Relaxed structures from a DFT study of these cases:
- tetrakis(dimethylamido)titanium adsorbed on amorphous TiO2 with 4.1 OH per nm²
- the reaction O-H* + Ti(NMe2)4 → O-Ti(NMe2)3* + HNMe2 (Ti(NMe2)4 = tetrakis(dimethylamido)titanium) on amorphous TiO2 with 4.1 OH per nm²
- the reaction Ti(NMe2)4 → Ti(NMe2)3* + NMe2* (Ti(NMe2)4 = tetrakis(dimethylamido)titanium) on amorphous TiO2 with 4.1 OH per nm²

They can include metastable forms and reference structures, such as a clean host or a free molecule. Learned potentials proposed many of the starting structures, and made any amorphous part.

A slab (C8H30N4O75Ti37), relaxed in r2SCAN+rVV10 with the first 47 atoms held:
154
Lattice="13 0 0 -6.5 11.2583 0 0 0 32.5" pbc="T T F"
O 7.145 3.862 6
O -3.152 5.491 6.403
O 4.19 3.112 6.476
O 3.922 0.177 6.751
Ti 8.773 4.061 6.781
O -2.293 8.465 6.923
O 9.6 2.466 7.042
Ti 5.65 3.967 7.07
Ti -2.344 6.75 7.476
Ti 3.905 1.723 7.724
O 5.365 5.664 7.66
Ti -2.189 10.043 7.885
O -0.652 6.258 7.987
Ti 9.406 1.253 8.396
O 8.118 4.448 8.43
O 4.618 8.38 8.356
O 4.009 11.092 8.418
O 5.609 2.754 8.466
O 7.615 0.843 8.588
O 2.293 1.978 8.579
O -0.467 9.516 8.633
O -3.709 9.711 8.83
Ti 5.281 6.845 9.042
O 4.681 0.531 9.054
O -3.212 6.684 9.059
O 7.301 7.459 9.077
O 1.489 4.777 9.332
O 6.505 10.214 9.358
Ti 4.756 9.804 9.48
Ti 6.247 1.338 9.596
Ti 8.244 5.801 9.605
Ti 0.102 5.889 9.558
Ti -5.104 9.102 9.731
O 9.808 2.031 9.946
O 3.756 6.204 9.909
Ti 1.299 1.832 10.098
Ti 0.307 9.35 10.187
O 2.165 9.78 10.227
O -0.526 1.768 10.281
O 6.402 5.481 10.282
O 0.693 7.411 10.531
Ti 2.87 4.807 10.566
O -1.097 5.112 10.661
O 4.293 3.589 10.766
O 5.373 8.192 10.752
O -0.17 11.157 10.923
O 1.778 0.325 10.963
O 6.78 2.561 11.084
O 8.877 5.017 11.147
Ti 10.992 1.423 11.204
O -1.384 8.99 11.249
O 1.809 3.084 11.342
O 4.385 10.714 11.29
Ti 5.811 4.257 11.441
O -4.404 8.81 11.438
Ti -2.47 4.954 11.815
Ti 2.666 10.103 11.941
O 10.69 3.069 12.127
O 1.979 5.522 12.101
O 8.788 0.689 12.173
Ti 1.515 7.301 12.281
Ti -2.829 8.594 12.311
O 4.713 5.598 12.375
Ti 5.106 7.517 12.375
O 3.128 8.139 12.382
O 0.939 9.322 12.42
O -2.512 6.774 12.472
Ti 2.159 0.102 12.734
Ti 7.461 1.798 12.671
Ti -0.743 10.379 12.659
O -2.682 10.621 12.753
O 6.829 7.064 12.946
O 11.891 1.213 13.084
Ti 1.889 3.403 13.205
O 6.327 3.89 13.321
O 6.29 0.697 13.501
O 5.44 9.032 13.467
O 2.176 1.666 13.606
O -5.561 10.408 13.668
Ti -1.43 3.025 13.84
O -2.219 4.783 13.762
O 0.446 6.835 13.807
O 0.282 3.736 13.935
H 0.283 5.88 13.907
O -1.147 9.047 13.911
O -3.792 8.222 14.025
Ti 7.333 8.466 13.968
Ti 5.267 10.835 13.985
O 8.387 2.581 14.102
O 3.253 4.065 14.223
Ti 4.808 4.939 14.195
O 3.492 10.604 14.271
Ti -3.039 6.44 14.362
O 4.505 6.699 14.681
H 7.125 0.368 15.042
Ti 7.481 4.104 15.046
O 8.432 5.61 14.96
Ti -0.343 8.09 15.295
O 10.831 2.503 15.36
O 1.352 8.913 15.394
O -1.867 6.955 15.545
O 7.862 0.388 15.68
O 5.855 4.538 15.706
H 1.586 5.36 15.721
O 6.825 8.201 15.677
O 5.806 11.193 15.709
Ti 9.127 1.875 15.768
H -6.259 11.076 15.908
H 2.418 6.89 15.995
Ti 2.586 10.042 16.01
Ti 5.138 7.633 16.119
O 8.237 3.202 16.524
C 1.767 6.153 16.455
O 3.954 8.929 16.533
H 10.934 0.43 16.729
H -0.632 4.982 16.651
N 0.498 6.765 16.849
O -0.811 9.155 16.823
O 9.963 0.494 16.857
H -1.746 9.26 17.02
H 5.575 5.635 17.271
H 2.276 5.688 17.304
C -0.343 5.705 17.422
O 5.255 6.518 17.533
H -1.267 6.104 17.84
H -0.002 11.125 17.781
H 0.203 5.176 18.21
H -2.529 7.702 18.197
N 1.733 9.941 18.153
H 7.92 0.773 18.319
Ti 0.489 8.273 18.309
C 0.857 11.102 18.444
H 3.239 7.332 18.539
H 3.623 9.315 18.896
C -2.417 8.243 19.138
H -2.997 9.177 19.068
C 2.841 10.03 19.126
H 3.277 11.031 19.091
H 2.997 5.828 19.417
N -1.029 8.506 19.445
C 2.832 6.913 19.456
H 0.518 11.073 19.486
N 1.426 7.23 19.621
H -2.889 7.635 19.922
H 2.476 9.847 20.144
H 3.426 7.302 20.295
H 1.097 5.453 20.697
C -0.882 9.185 20.714
H -1.366 10.172 20.701
C 0.9 6.531 20.774
H -0.174 6.676 20.859
H 0.172 9.324 20.96
H -1.34 8.607 21.529
H 1.382 6.875 21.702

A slab (C8H30N4O75Ti37), relaxed in r2SCAN+rVV10 with the first 47 atoms held:
154
Lattice="13 0 0 -6.5 11.2583 0 0 0 32.5" pbc="T T F"
O 7.145 3.862 6
O -3.152 5.491 6.403
O 4.19 3.112 6.476
O 3.922 0.177 6.751
Ti 8.773 4.061 6.781
O -2.293 8.465 6.923
O 9.6 2.466 7.042
Ti 5.65 3.967 7.07
Ti -2.344 6.75 7.476
Ti 3.905 1.723 7.724
O 5.365 5.664 7.66
Ti -2.189 10.043 7.885
O -0.652 6.258 7.987
Ti 9.406 1.253 8.396
O 8.118 4.448 8.43
O 4.618 8.38 8.356
O 4.009 11.092 8.418
O 5.609 2.754 8.466
O 7.615 0.843 8.588
O 2.293 1.978 8.579
O -0.467 9.516 8.633
O -3.709 9.711 8.83
Ti 5.281 6.845 9.042
O 4.681 0.531 9.054
O -3.212 6.684 9.059
O 7.301 7.459 9.077
O 1.489 4.777 9.332
O 6.505 10.214 9.358
Ti 4.756 9.804 9.48
Ti 6.247 1.338 9.596
Ti 8.244 5.801 9.605
Ti 0.102 5.889 9.558
Ti -5.104 9.102 9.731
O 9.808 2.031 9.946
O 3.756 6.204 9.909
Ti 1.299 1.832 10.098
Ti 0.307 9.35 10.187
O 2.165 9.78 10.227
O -0.526 1.768 10.281
O 6.402 5.481 10.282
O 0.693 7.411 10.531
Ti 2.87 4.807 10.566
O -1.097 5.112 10.661
O 4.293 3.589 10.766
O 5.373 8.192 10.752
O -0.17 11.157 10.923
O 1.778 0.325 10.963
O 6.768 2.567 11.09
Ti 10.987 1.436 11.201
O 8.909 5.043 11.155
O -1.396 8.982 11.233
O 1.813 3.078 11.341
O 4.396 10.732 11.271
Ti 5.801 4.261 11.447
O -4.402 8.787 11.433
Ti -2.449 4.969 11.847
Ti 2.677 10.116 11.939
O 8.781 0.706 12.144
O 1.954 5.519 12.091
O 10.685 3.073 12.164
Ti 1.5 7.291 12.294
Ti -2.819 8.58 12.315
O 4.656 5.589 12.361
Ti 5.051 7.505 12.352
O 3.12 8.126 12.351
O 0.946 9.321 12.411
O -2.469 6.769 12.527
Ti 2.161 0.063 12.722
Ti 7.432 1.771 12.664
Ti -0.738 10.327 12.678
O -2.694 10.597 12.751
O 6.767 6.977 12.978
O 11.915 1.204 13.086
Ti 1.876 3.36 13.211
O 6.28 3.901 13.333
O 5.438 8.997 13.443
O 6.286 0.661 13.512
O 2.181 1.622 13.59
O -5.6 10.35 13.624
O -2.181 4.796 13.826
Ti -1.47 3.034 13.885
O 0.267 3.654 13.936
O 0.492 6.839 13.862
O -1.171 8.989 13.865
Ti 5.448 10.83 13.904
H 0.361 5.886 14.005
O -3.835 8.194 14.023
Ti 7.286 8.361 13.982
O 3.501 10.547 14.015
O 8.331 2.572 14.112
O 3.217 4.041 14.242
Ti 4.737 4.971 14.19
Ti -3.01 6.482 14.43
O 4.33 6.711 14.663
O 8.464 5.602 14.943
H 7.094 0.346 15.032
Ti 7.423 4.151 15.019
O 1.406 8.982 15.265
O 10.753 2.455 15.381
Ti -0.238 8.173 15.361
Ti 2.752 10.111 15.615
O 7.835 0.347 15.671
O 5.836 4.691 15.685
O -1.923 7.039 15.694
O 6.705 8.098 15.674
O 5.793 11.168 15.656
Ti 9.028 1.898 15.786
H -0.592 5.117 16.093
H 1.184 5.138 16.082
Ti 5.001 7.576 16.134
H 6.351 10.539 16.137
H -3.027 9.893 16.194
O 3.983 9.028 16.432
O 8.106 3.209 16.514
C 0.288 5.43 16.649
H -4.727 9.667 16.633
O -0.894 9.314 16.702
O 9.845 0.399 16.819
H 10.818 0.405 16.83
H -2.649 4.958 16.895
N 0.272 6.869 16.893
H 2.374 7.036 16.909
C -3.707 9.765 17.032
H -0.377 9.971 17.175
H 5.365 5.681 17.524
H 0.304 4.876 17.596
O 4.998 6.571 17.632
C 1.518 7.212 17.57
H -3.69 10.688 17.637
N -3.376 8.603 17.826
Ti -1.721 7.594 17.883
H 1.529 8.257 17.881
C -2.742 4.807 17.969
H -2.19 3.888 18.224
H 9.199 4.622 18.185
H 7.608 8.14 18.256
H 1.668 6.59 18.458
N -2.257 5.947 18.717
C -4.442 8.338 18.773
H -1.977 10.221 19.24
H -4.21 7.479 19.398
H -4.605 9.206 19.432
N -0.95 8.408 19.452
H -0.286 10.392 19.768
C -1.196 9.774 19.854
C -2.428 5.697 20.133
H 0.175 6.74 20.052
H 1.014 8.291 20.249
C 0.037 7.79 20.31
H 9.53 5.421 20.354
H -1.802 4.858 20.472
H -2.181 6.578 20.719
H -1.51 9.83 20.907
H -0.281 7.839 21.362

A slab (C8H30N4O75Ti37), relaxed in r2SCAN+rVV10 with the first 47 atoms held:
154
Lattice="13 0 0 -6.5 11.2583 0 0 0 32.5" pbc="T T F"
O 7.145 3.862 6
O -3.152 5.491 6.403
O 4.19 3.112 6.476
O 3.922 0.177 6.751
Ti 8.773 4.061 6.781
O -2.293 8.465 6.923
O 9.6 2.466 7.042
Ti 5.65 3.967 7.07
Ti -2.344 6.75 7.476
Ti 3.905 1.723 7.724
O 5.365 5.664 7.66
Ti -2.189 10.043 7.885
O -0.652 6.258 7.987
Ti 9.406 1.253 8.396
O 8.118 4.448 8.43
O 4.618 8.38 8.356
O 4.009 11.092 8.418
O 5.609 2.754 8.466
O 7.615 0.843 8.588
O 2.293 1.978 8.579
O -0.467 9.516 8.633
O -3.709 9.711 8.83
Ti 5.281 6.845 9.042
O 4.681 0.531 9.054
O -3.212 6.684 9.059
O 7.301 7.459 9.077
O 1.489 4.777 9.332
O 6.505 10.214 9.358
Ti 4.756 9.804 9.48
Ti 6.247 1.338 9.596
Ti 8.244 5.801 9.605
Ti 0.102 5.889 9.558
Ti -5.104 9.102 9.731
O 9.808 2.031 9.946
O 3.756 6.204 9.909
Ti 1.299 1.832 10.098
Ti 0.307 9.35 10.187
O 2.165 9.78 10.227
O -0.526 1.768 10.281
O 6.402 5.481 10.282
O 0.693 7.411 10.531
Ti 2.87 4.807 10.566
O -1.097 5.112 10.661
O 4.293 3.589 10.766
O 5.373 8.192 10.752
O -0.17 11.157 10.923
O 1.778 0.325 10.963
O 6.772 2.573 11.084
Ti 10.987 1.431 11.197
O 8.909 5.049 11.158
O 1.809 3.077 11.345
O -1.389 8.979 11.264
O 4.397 10.73 11.268
Ti 5.799 4.262 11.447
O -4.405 8.757 11.431
Ti -2.447 4.964 11.846
Ti 2.677 10.114 11.942
O 8.781 0.704 12.145
O 1.949 5.519 12.093
O 10.691 3.065 12.159
Ti 1.499 7.294 12.3
O 3.122 8.126 12.348
Ti -2.837 8.573 12.319
O 4.652 5.594 12.351
Ti 5.053 7.507 12.354
O 0.946 9.324 12.411
O -2.446 6.767 12.534
Ti 2.161 0.078 12.727
Ti 7.436 1.778 12.657
Ti -0.741 10.33 12.683
O -2.706 10.581 12.761
O 6.77 6.967 12.986
O 11.938 1.2 13.08
Ti 1.872 3.374 13.218
O 6.27 3.908 13.333
O 5.459 8.996 13.441
O 6.269 0.682 13.498
O 2.186 1.634 13.599
O -5.58 10.343 13.626
O -2.174 4.781 13.815
Ti -1.464 3.019 13.881
O 0.484 6.852 13.867
O -1.135 9.06 13.946
Ti 5.46 10.827 13.903
O 0.267 3.658 13.96
H 0.298 5.905 13.982
O -3.812 8.18 14.031
Ti 7.299 8.35 13.985
O 3.521 10.54 14
O 8.332 2.592 14.092
O 3.217 4.047 14.244
Ti 4.734 4.984 14.182
Ti -2.978 6.459 14.434
O 4.319 6.728 14.639
H 7.115 0.342 14.956
Ti 7.42 4.162 15.015
O 8.491 5.589 14.956
O 1.482 8.938 15.228
O 10.742 2.438 15.366
Ti -0.193 8.198 15.396
O 7.859 0.335 15.593
Ti 2.773 10.104 15.606
O 5.838 4.74 15.675
O -1.834 6.963 15.666
O 6.721 8.085 15.675
O 5.792 11.166 15.656
Ti 9.011 1.891 15.769
H -3.137 9.749 15.888
H -0.196 5.172 16.135
Ti 5.009 7.562 16.121
H 6.224 10.462 16.163
H 1.546 5.468 16.282
O 4.039 9.041 16.415
O 8.062 3.188 16.5
H -4.738 9.842 16.584
H -1.387 10.085 16.617
H -2.146 4.748 16.745
O 9.824 0.405 16.821
C 0.571 5.607 16.772
O -0.853 9.3 16.765
C -3.671 9.781 16.84
H 10.795 0.431 16.853
N 0.314 7.024 17.011
H 2.359 7.461 17.322
H -3.431 10.726 17.363
H 5.304 5.678 17.545
O 4.938 6.57 17.627
N -3.41 8.616 17.649
H 0.589 5.046 17.714
C -2.346 4.598 17.803
Ti -1.781 7.556 17.827
C 1.399 7.555 17.836
H 9.665 4.134 17.89
H 1.222 8.604 18.078
H -1.608 3.876 18.185
H 7.564 8.361 18.174
N -2.31 5.844 18.54
C -4.449 8.459 18.648
H 1.48 6.994 18.771
H -2.059 10.165 19.185
H -4.284 7.57 19.252
H -4.49 9.328 19.325
N -1.208 8.278 19.522
H 9.186 5.219 19.876
C -2.783 5.603 19.89
C -1.376 9.67 19.874
H -0.416 10.21 19.85
H -0.24 6.558 20.233
H -2.168 4.845 20.397
H -2.764 6.514 20.483
C -0.392 7.603 20.504
H 0.594 8.078 20.611
H -1.778 9.775 20.892
H -0.867 7.633 21.496

A slab (C8H30N4O75Ti37), relaxed in r2SCAN+rVV10 with the first 47 atoms held:
154
Lattice="13 0 0 -6.5 11.2583 0 0 0 32.5" pbc="T T F"
O 7.145 3.862 6
O -3.152 5.491 6.403
O 4.19 3.112 6.476
O 3.922 0.177 6.751
Ti 8.773 4.061 6.781
O -2.293 8.465 6.923
O 9.6 2.466 7.042
Ti 5.65 3.967 7.07
Ti -2.344 6.75 7.476
Ti 3.905 1.723 7.724
O 5.365 5.664 7.66
Ti -2.189 10.043 7.885
O -0.652 6.258 7.987
Ti 9.406 1.253 8.396
O 8.118 4.448 8.43
O 4.618 8.38 8.356
O 4.009 11.092 8.418
O 5.609 2.754 8.466
O 7.615 0.843 8.588
O 2.293 1.978 8.579
O -0.467 9.516 8.633
O -3.709 9.711 8.83
Ti 5.281 6.845 9.042
O 4.681 0.531 9.054
O -3.212 6.684 9.059
O 7.301 7.459 9.077
O 1.489 4.777 9.332
O 6.505 10.214 9.358
Ti 4.756 9.804 9.48
Ti 6.247 1.338 9.596
Ti 8.244 5.801 9.605
Ti 0.102 5.889 9.558
Ti -5.104 9.102 9.731
O 9.808 2.031 9.946
O 3.756 6.204 9.909
Ti 1.299 1.832 10.098
Ti 0.307 9.35 10.187
O 2.165 9.78 10.227
O -0.526 1.768 10.281
O 6.402 5.481 10.282
O 0.693 7.411 10.531
Ti 2.87 4.807 10.566
O -1.097 5.112 10.661
O 4.293 3.589 10.766
O 5.373 8.192 10.752
O -0.17 11.157 10.923
O 1.778 0.325 10.963
O 6.781 2.574 11.068
Ti 10.99 1.428 11.208
O 8.891 5.055 11.161
O -1.379 8.991 11.305
O 4.387 10.722 11.274
O 1.81 3.069 11.357
Ti 5.811 4.259 11.441
O -4.387 8.751 11.426
Ti -2.457 4.955 11.831
Ti 2.672 10.14 11.968
O 8.768 0.731 12.15
O 10.673 3.07 12.138
O 1.957 5.519 12.099
Ti 1.512 7.295 12.295
O 3.122 8.114 12.349
Ti -2.851 8.577 12.341
O 4.69 5.579 12.378
Ti 5.077 7.502 12.364
O 0.931 9.354 12.438
O -2.429 6.775 12.526
Ti -0.74 10.415 12.629
Ti 2.132 0.057 12.724
Ti 7.458 1.854 12.676
O -2.706 10.604 12.76
O 6.815 6.954 12.958
O 11.904 1.233 13.07
Ti 1.863 3.349 13.219
O 6.358 3.882 13.315
O 6.262 0.754 13.461
O 2.093 1.598 13.637
O 5.436 8.887 13.558
O -5.581 10.284 13.585
O -2.201 4.759 13.771
Ti -1.444 2.984 13.861
O 0.497 6.892 13.878
Ti 5.433 10.806 13.94
O 0.269 3.689 13.976
H 0.22 5.963 13.958
Ti 7.299 8.311 14.011
O -1.143 9.211 14.036
O 3.434 10.45 13.98
O 8.392 2.593 14.137
O -3.773 8.169 14.065
O 3.291 3.938 14.181
Ti 4.784 4.923 14.188
Ti -2.915 6.421 14.422
O 4.312 6.612 14.716
H 7.111 0.366 15.007
O 8.538 5.598 15.018
Ti 7.505 4.145 15.055
Ti -0.345 8.252 15.313
O 10.785 2.488 15.392
O 1.392 8.873 15.41
O 5.718 11.148 15.549
O 7.866 0.343 15.623
H 3.48 1.485 15.579
O -1.632 6.832 15.554
Ti 2.723 10.052 15.613
H 5.101 2.147 15.718
O 5.88 4.621 15.692
O 6.766 7.977 15.702
Ti 9.085 1.874 15.797
H 4.85 0.385 15.859
H -3.526 10.322 15.977
C 4.435 1.37 16.113
Ti 5.014 7.567 16.117
H 1.826 4.946 16.184
O 3.968 8.979 16.441
H -5.662 11.217 16.425
H 10.881 0.303 16.631
O 8.177 3.191 16.553
H -0.214 3.548 16.651
H -4.514 9.063 16.741
O 9.907 0.358 16.77
H 3.354 4.458 16.945
O -0.845 8.97 16.941
C -4.042 10.035 16.892
C 2.279 4.539 17.096
N -5.061 11.053 17.252
N 1.726 3.246 17.427
H -1.57 8.495 17.359
N 4.264 1.516 17.548
H 5.454 5.71 17.491
C 0.282 3.257 17.581
O 5.024 6.568 17.628
H -3.301 9.963 17.69
H -0.097 2.257 17.838
H 6.481 9.639 17.849
Ti 2.444 1.599 17.936
H 6.201 2.217 17.945
H 2.103 5.255 17.91
H 5.993 0.466 18.117
C 5.507 1.437 18.281
C -5.994 10.501 18.263
H -0.037 3.949 18.373
H 6.272 11.255 18.545
H -5.439 10.193 19.147
H 5.325 1.571 19.348
N 2.3 1.581 19.815
H -3.106 11.038 19.751
H 1.306 3.375 20.217
C 2.933 0.457 20.477
C 1.74 2.53 20.749
H -4.29 11.136 21.068
H 3.727 0.791 21.157
H 0.959 2.067 21.368
H 2.512 2.914 21.429

A slab (C8H30N4O75Ti37), relaxed in r2SCAN+rVV10 with the first 47 atoms held:
154
Lattice="13 0 0 -6.5 11.2583 0 0 0 32.5" pbc="T T F"
O 7.145 3.862 6
O -3.152 5.491 6.403
O 4.19 3.112 6.476
O 3.922 0.177 6.751
Ti 8.773 4.061 6.781
O -2.293 8.465 6.923
O 9.6 2.466 7.042
Ti 5.65 3.967 7.07
Ti -2.344 6.75 7.476
Ti 3.905 1.723 7.724
O 5.365 5.664 7.66
Ti -2.189 10.043 7.885
O -0.652 6.258 7.987
Ti 9.406 1.253 8.396
O 8.118 4.448 8.43
O 4.618 8.38 8.356
O 4.009 11.092 8.418
O 5.609 2.754 8.466
O 7.615 0.843 8.588
O 2.293 1.978 8.579
O -0.467 9.516 8.633
O -3.709 9.711 8.83
Ti 5.281 6.845 9.042
O 4.681 0.531 9.054
O -3.212 6.684 9.059
O 7.301 7.459 9.077
O 1.489 4.777 9.332
O 6.505 10.214 9.358
Ti 4.756 9.804 9.48
Ti 6.247 1.338 9.596
Ti 8.244 5.801 9.605
Ti 0.102 5.889 9.558
Ti -5.104 9.102 9.731
O 9.808 2.031 9.946
O 3.756 6.204 9.909
Ti 1.299 1.832 10.098
Ti 0.307 9.35 10.187
O 2.165 9.78 10.227
O -0.526 1.768 10.281
O 6.402 5.481 10.282
O 0.693 7.411 10.531
Ti 2.87 4.807 10.566
O -1.097 5.112 10.661
O 4.293 3.589 10.766
O 5.373 8.192 10.752
O -0.17 11.157 10.923
O 1.778 0.325 10.963
O 6.784 2.577 11.071
Ti 10.988 1.42 11.194
O 8.902 5.045 11.158
O 1.806 3.087 11.333
O -1.368 8.971 11.306
O 4.398 10.717 11.281
Ti 5.808 4.258 11.445
O -4.393 8.721 11.423
Ti -2.454 4.953 11.837
Ti 2.663 10.122 11.959
O 10.71 3.057 12.139
O 1.963 5.504 12.108
O 8.785 0.721 12.152
Ti 1.507 7.298 12.305
Ti -2.846 8.572 12.325
O 4.691 5.584 12.38
Ti 5.07 7.498 12.357
O 3.132 8.123 12.363
O 0.946 9.35 12.438
O -2.426 6.762 12.542
Ti 2.149 0.104 12.731
Ti 7.464 1.836 12.666
Ti -0.75 10.4 12.655
O -2.712 10.6 12.706
O 6.806 6.988 12.992
O 11.903 1.186 13.086
Ti 1.865 3.435 13.2
O 6.347 3.897 13.323
O 6.275 0.748 13.467
O 5.445 8.965 13.473
O 2.155 1.679 13.559
O -5.613 10.342 13.572
O -2.252 4.729 13.794
Ti -1.46 3.001 13.877
O 0.25 3.683 13.944
O 0.52 6.94 13.86
Ti 5.401 10.794 13.892
H 0.247 6.018 13.989
Ti 7.328 8.369 13.994
O -1.14 9.258 14.046
O 3.467 10.474 14.011
O 8.386 2.583 14.133
O -3.769 8.186 14.059
O 3.252 4.036 14.232
Ti 4.789 4.941 14.205
Ti -2.924 6.43 14.435
O 4.408 6.677 14.698
H 7.109 0.348 14.976
O 8.515 5.606 15.031
Ti 7.499 4.142 15.058
H -3.587 10.781 15.188
H 4.722 1.263 15.374
O 10.795 2.395 15.387
Ti -0.422 8.333 15.448
O -1.612 6.817 15.519
O 1.417 8.851 15.513
O 7.846 0.318 15.617
Ti 2.727 10.014 15.645
O 5.766 11.103 15.642
O 5.878 4.609 15.702
O 6.761 8.154 15.698
Ti 9.073 1.857 15.788
H 1.932 0.706 16.082
H 6.264 10.41 16.103
Ti 5.061 7.568 16.157
C -3.882 11.115 16.196
C 4.459 1.381 16.437
H 3.823 2.275 16.514
O 8.188 3.177 16.549
O 4.016 8.988 16.471
H -4.401 10.28 16.671
O 9.815 0.33 16.847
H 10.786 0.314 16.88
O -0.948 9.111 16.889
N 3.789 0.207 16.953
H 5.382 1.589 16.99
H 5.433 5.641 17.489
H -4.055 7.47 17.497
H 0.642 10.832 17.477
O 5.085 6.534 17.632
H -2.299 7.344 17.698
C -3.218 7.635 18.196
Ti -1.853 10.358 18.215
H 0.863 8.724 18.536
N 0.399 10.774 18.467
H 6.821 1.621 18.604
N -3.167 9.016 18.631
H -5.26 9.134 18.807
H 2.23 9.791 18.946
H 8.389 0.913 19.046
C 1.148 9.644 19.043
C 7.304 0.78 19.1
H 3.606 1.9 19.072
H -3.385 6.963 19.051
C -4.354 9.324 19.406
H -4.36 10.367 19.718
N 4.401 0.126 19.839
C 3.897 1.462 20.027
H 6.995 0.773 20.143
H 0.908 9.562 20.104
H -4.432 8.686 20.299
H 4.644 2.122 20.498
H 3.014 1.468 20.687
H -1.401 9.735 20.937
C -1.753 10.76 21.093
H 5.53 0.051 21.642
H -2.625 10.703 21.762

A slab (C8H30N4O75Ti37), relaxed in r2SCAN+rVV10 with the first 47 atoms held:
154
Lattice="13 0 0 -6.5 11.2583 0 0 0 32.5" pbc="T T F"
O 7.145 3.862 6
O -3.152 5.491 6.403
O 4.19 3.112 6.476
O 3.922 0.177 6.751
Ti 8.773 4.061 6.781
O -2.293 8.465 6.923
O 9.6 2.466 7.042
Ti 5.65 3.967 7.07
Ti -2.344 6.75 7.476
Ti 3.905 1.723 7.724
O 5.365 5.664 7.66
Ti -2.189 10.043 7.885
O -0.652 6.258 7.987
Ti 9.406 1.253 8.396
O 8.118 4.448 8.43
O 4.618 8.38 8.356
O 4.009 11.092 8.418
O 5.609 2.754 8.466
O 7.615 0.843 8.588
O 2.293 1.978 8.579
O -0.467 9.516 8.633
O -3.709 9.711 8.83
Ti 5.281 6.845 9.042
O 4.681 0.531 9.054
O -3.212 6.684 9.059
O 7.301 7.459 9.077
O 1.489 4.777 9.332
O 6.505 10.214 9.358
Ti 4.756 9.804 9.48
Ti 6.247 1.338 9.596
Ti 8.244 5.801 9.605
Ti 0.102 5.889 9.558
Ti -5.104 9.102 9.731
O 9.808 2.031 9.946
O 3.756 6.204 9.909
Ti 1.299 1.832 10.098
Ti 0.307 9.35 10.187
O 2.165 9.78 10.227
O -0.526 1.768 10.281
O 6.402 5.481 10.282
O 0.693 7.411 10.531
Ti 2.87 4.807 10.566
O -1.097 5.112 10.661
O 4.293 3.589 10.766
O 5.373 8.192 10.752
O -0.17 11.157 10.923
O 1.778 0.325 10.963
O 6.783 2.572 11.057
Ti 10.987 1.424 11.196
O 8.899 5.04 11.156
O 1.81 3.085 11.332
O -1.381 8.99 11.284
O 4.388 10.723 11.278
Ti 5.809 4.262 11.448
O -4.383 8.751 11.428
Ti -2.457 4.955 11.835
Ti 2.661 10.142 11.961
O 8.772 0.734 12.146
O 10.707 3.061 12.137
O 1.956 5.514 12.104
Ti 1.513 7.302 12.299
Ti -2.837 8.582 12.337
O 4.695 5.581 12.377
Ti 5.088 7.498 12.372
O 3.123 8.129 12.369
O 0.934 9.36 12.438
O -2.441 6.767 12.534
Ti -0.752 10.433 12.618
Ti 2.142 0.104 12.733
Ti 7.462 1.87 12.67
O -2.702 10.628 12.734
O 6.797 7.001 13.012
O 11.901 1.187 13.095
Ti 1.859 3.428 13.195
O 6.387 3.883 13.293
O 6.269 0.761 13.449
O 5.444 8.989 13.476
O 2.125 1.67 13.588
O -5.589 10.357 13.616
O -2.262 4.739 13.792
Ti -1.463 3.006 13.874
O 0.241 3.713 13.931
O 0.493 6.908 13.864
Ti 5.384 10.803 13.927
H 0.228 5.978 13.96
Ti 7.325 8.393 14.032
O -1.171 9.173 13.968
O 3.46 10.507 14.027
O 8.415 2.598 14.125
O -3.765 8.194 14.066
O 3.224 4.038 14.222
Ti 4.773 4.958 14.22
Ti -2.951 6.434 14.429
O 4.398 6.648 14.703
H 7.091 0.39 14.994
Ti 7.497 4.146 15.039
O 8.496 5.635 15.027
Ti -0.401 8.278 15.313
O 10.822 2.415 15.398
H 5.247 1.706 15.499
O -1.647 6.833 15.545
O 1.337 8.869 15.467
O 7.844 0.366 15.613
H 3.494 1.765 15.645
O 5.871 4.535 15.678
O 6.79 8.223 15.72
Ti 2.684 10.045 15.661
O 5.792 11.111 15.674
Ti 9.084 1.872 15.785
H 4.373 0.254 16.01
H 1.771 5.329 16.031
C 4.396 1.349 16.092
H 1.187 2.757 16.059
H 6.251 10.365 16.094
Ti 5.052 7.596 16.206
O 8.201 3.197 16.543
O 3.93 9.045 16.451
H 10.795 0.317 16.849
O 9.823 0.363 16.835
O -0.986 9.09 16.858
C 1.297 2.861 17.143
C 1.859 5.239 17.122
H -1.853 8.811 17.169
N 4.528 1.765 17.47
H 1.634 1.882 17.52
N 2.25 3.901 17.496
H 2.608 5.961 17.454
H 0.306 3.053 17.577
H 0.886 5.504 17.562
O 5.035 6.693 17.61
H 6.59 1.381 17.677
H 5.537 0.04 18.159
C 5.638 1.132 18.16
H 4.91 5.287 18.323
H 6.738 3.766 18.368
Ti 3.586 3.029 18.468
N 4.917 4.546 19.089
H 5.697 1.476 19.199
C 6.344 4.228 19.272
H 6.903 5.149 19.463
N 2.876 2.275 20.079
H 6.473 3.552 20.119
H 3.33 5.51 20.092
H 4.042 0.532 20.239
H 1.421 3.799 20.159
C 4.377 5.255 20.265
H 4.93 6.185 20.424
H 0.834 2.196 20.634
H 2.34 0.323 20.672
C 3.193 1.016 20.719
C 1.696 2.877 20.676
H 4.448 4.62 21.148
H 1.869 3.12 21.734
H 3.435 1.159 21.781
